Relaxed structures: In0.5625Ga0.4375As/AlAs0.125Sb0.875 on InP(001)

Each layer is strained to the substrate's lattice, and an alloy is one quasirandom cell.

A superlattice of the two layers (Al24As28Ga11In13Sb20), relaxed in r2SCAN:
96
Lattice="8.3226 0 0 0 8.3226 0 0 0 36.6228" pbc="T T T"
In 4.179 0.066 0.746
Ga 4.153 4.104 0.666
In 0.007 4.168 0.728
In 8.296 8.309 0.846
As 6.135 4.136 2.189
As 2.19 4.213 2.163
As 2.104 8.242 2.343
As 6.209 0.021 2.413
Ga 6.217 2.147 3.707
Ga 2.121 6.172 3.661
Ga 6.199 6.175 3.651
In 2.095 2.127 3.753
As 8.316 6.129 5.001
As 4.166 6.141 5.069
As 4.278 2.178 5.202
As 8.2 2.186 5.166
Ga 4.199 4.202 6.583
Ga 8.282 4.208 6.56
In 4.201 8.281 6.596
In 8.276 8.273 6.578
As 2.078 4.172 7.887
As 6.243 4.272 8.008
As 2.084 0.006 8.101
As 6.232 8.216 8.221
In 6.226 2.146 9.587
In 2.105 2.159 9.583
In 2.104 6.179 9.58
Ga 6.23 6.179 9.577
As 8.216 6.202 11.001
As 0.003 2.104 11.127
As 4.279 6.12 11.089
As 4.169 2.21 11.217
In 4.203 8.284 12.598
In 8.278 8.273 12.598
Ga 4.217 4.21 12.665
In 8.275 4.198 12.667
As 2.178 4.288 14.06
As 2.078 8.199 14.108
As 6.154 4.171 14.236
As 6.241 8.319 14.244
In 2.101 2.094 15.503
Ga 6.221 2.067 15.607
Ga 2.093 6.232 15.566
Ga 6.231 6.26 15.624
As 4.222 2.056 17.05
As 8.262 2.073 17.011
As 0.025 6.248 16.994
As 4.137 6.269 16.992
Al 4.171 4.175 18.32
Al 8.313 4.15 18.343
Al 0.083 0.014 18.411
Al 4.084 8.312 18.416
As 2.093 0.033 19.894
Sb 6.237 0.006 19.936
Sb 2.095 4.138 19.915
Sb 6.226 4.149 19.944
Al 2.085 6.353 21.356
Al 2.171 1.981 21.461
Al 6.244 6.242 21.502
Al 6.133 2.072 21.566
Sb 0.018 2.064 23.018
As 4.127 2.059 23.015
Sb 0.042 6.256 23.028
Sb 4.124 6.254 23.029
Al 4.153 0.101 24.533
Al 4.139 4.051 24.514
Al 0.003 0.003 24.635
Al 0.018 4.156 24.612
Sb 2.105 0.013 26.19
Sb 6.214 0.013 26.18
Sb 2.104 4.144 26.192
Sb 6.218 4.147 26.183
Al 2.078 2.077 27.8
Al 6.247 2.064 27.814
Al 2.093 6.242 27.784
Al 6.229 6.259 27.799
Sb 0.016 2.047 29.416
Sb 4.148 2.057 29.399
Sb 0.014 6.275 29.424
Sb 4.148 6.27 29.41
Al 0.006 4.143 30.983
Al 4.159 4.158 30.955
Al 0.109 0.021 31.11
Al 4.061 0.009 31.051
As 2.124 0.04 32.589
Sb 6.209 0.04 32.579
Sb 2.1 4.142 32.575
Sb 6.226 4.116 32.564
Al 2.113 6.349 34.028
Al 2.207 1.998 34.149
Al 6.226 6.233 34.096
Al 6.103 2.085 34.253
Sb 0.02 2.033 35.627
Sb 0.019 6.285 35.599
As 4.128 2.142 35.733
Sb 4.158 6.187 35.688
